Relaxed surfaces of PdSnSe3 (C2/m)

Miller indices refer to the conventional cell with roughly a = 16.2 Å, b = 3.8 Å, c = 10.0 Å, beta = 106.4°. A slab's termination, or an adsorbate's site, needn't be the most stable one. Unless it was free, the lattice is the bulk crystal's, which may come from another functional.

A (40-1) slab (6 Pd, 18 Se and 6 Sn atoms), relaxed in r2SCAN+rVV10:
30
Lattice="3.754 0 0 1.877 18.4862 0 0 0 26.5296" pbc="T T F"
Se 3.754 6.729 7.164
Se 3.754 3.572 7.35
Pd 1.877 5.164 7.531
Se 1.877 9.804 9.233
Sn 3.754 8.117 9.305
Se 1.877 0.63 9.565
Sn 3.754 2.317 9.578
Se 3.754 15.622 11.018
Se 3.754 12.461 11.146
Pd 1.877 5.262 11.394
Pd 1.877 14.047 11.364
Se 3.754 6.86 11.539
Se 3.754 3.682 11.752
Se 3.754 0.193 13.167
Sn 3.754 16.991 13.176
Se 1.877 9.477 13.363
Sn 3.754 11.165 13.354
Se 1.877 5.987 14.778
Se 1.877 2.809 14.991
Pd 3.754 4.407 15.135
Pd 1.877 14.108 15.166
Se 3.754 15.694 15.384
Se 3.754 12.534 15.512
Sn 1.877 7.352 16.951
Se 3.754 9.039 16.964
Sn 1.877 1.552 17.225
Se 1.877 18.352 17.297
Pd 3.754 4.506 18.999
Se 1.877 6.098 19.18
Se 1.877 2.94 19.365

A (100) slab (4 Pd, 12 Se and 4 Sn atoms), relaxed in r2SCAN+rVV10:
20
Lattice="3.754 0 0 0 9.606 0 0 0 27.0908" pbc="T T F"
Se 0 3.057 7.173
Se 1.877 6.7 7.887
Pd 1.877 1.77 8.14
Se 0 0.245 8.61
Sn 0 5.171 8.601
Se 0 4.888 11.148
Sn 0 9.554 11.155
Pd 1.877 3.366 11.656
Se 1.877 8.006 11.828
Se 0 2.06 12.613
Se 1.877 5.301 14.477
Se 0 8.962 15.262
Pd 0 3.995 15.435
Se 1.877 2.474 15.943
Sn 1.877 7.414 15.936
Sn 1.877 2.19 18.49
Se 1.877 7.117 18.481
Pd 0 5.591 18.95
Se 0 0.661 19.204
Se 1.877 4.304 19.918

A (401) slab (8 Pd, 24 Se and 8 Sn atoms), relaxed in r2SCAN+rVV10:
40
Lattice="3.754 0 0 -1.877 22.6763 0 0 0 29.9844" pbc="T T F"
Se 0 7.986 7.255
Se 1.877 4.289 7.66
Sn 1.877 6.736 8.383
Pd 0 3.336 8.958
Se 1.877 2.008 9.851
Se 1.877 21.386 10.123
Se 0 17.718 10.708
Se 1.877 7.274 10.881
Sn 0 20.198 11.32
Pd 0 5.961 11.815
Pd 1.877 16.798 12.029
Sn 1.877 2.527 12.358
Se 0 15.485 12.949
Se 1.877 4.984 13.103
Se 1.877 12.264 13.337
Se 0 1.267 13.482
Se 0 20.797 13.808
Se 0 8.605 13.905
Sn 0 11.087 14.548
Pd 1.877 19.509 14.766
Pd 1.877 7.665 15.219
Sn 0 16.087 15.436
Se 0 18.569 16.079
Se 0 6.377 16.177
Se 1.877 3.231 16.503
Se 1.877 14.911 16.647
Se 1.877 22.19 16.882
Se 0 11.689 17.036
Sn 0 1.971 17.626
Pd 1.877 10.376 17.955
Pd 0 21.213 18.169
Sn 0 6.977 18.664
Se 1.877 19.9 19.103
Se 0 9.456 19.276
Se 1.877 5.788 19.862
Se 0 2.49 20.134
Pd 1.877 1.162 21.026
Sn 1.877 20.439 21.602
Se 0 0.208 22.324
Se 0 19.188 22.729

A (201) slab (6 Pd, 18 Se and 6 Sn atoms), relaxed in r2SCAN+rVV10:
30
Lattice="3.754 0 0 -1.877 13.9381 0 0 0 32.0874" pbc="T T F"
Se 0 6.68 7.206
Se 1.877 3.171 8.437
Sn 1.877 5.718 8.588
Pd 0 2.541 9.92
Se 1.877 6.818 10.896
Se 1.877 1.458 11.097
Pd 0 5.758 12.11
Se 1.877 12.257 12.113
Sn 1.877 2.537 13.42
Se 0 8.818 13.514
Se 1.877 5.1 13.586
Sn 0 11.381 13.558
Se 0 1.572 14.805
Pd 1.877 8.214 15.012
Se 0 12.529 15.847
Se 0 7.18 16.241
Pd 1.877 11.496 17.075
Se 1.877 4.199 17.283
Se 0 0.671 18.501
Sn 0 8.328 18.53
Se 0 10.891 18.574
Sn 0 3.234 18.667
Pd 1.877 0.012 19.977
Se 1.877 7.452 19.974
Se 0 4.313 20.99
Se 1.877 12.891 21.192
Pd 1.877 3.23 22.167
Sn 0 0.053 23.499
Se 0 2.6 23.651
Se 0 13.029 24.881
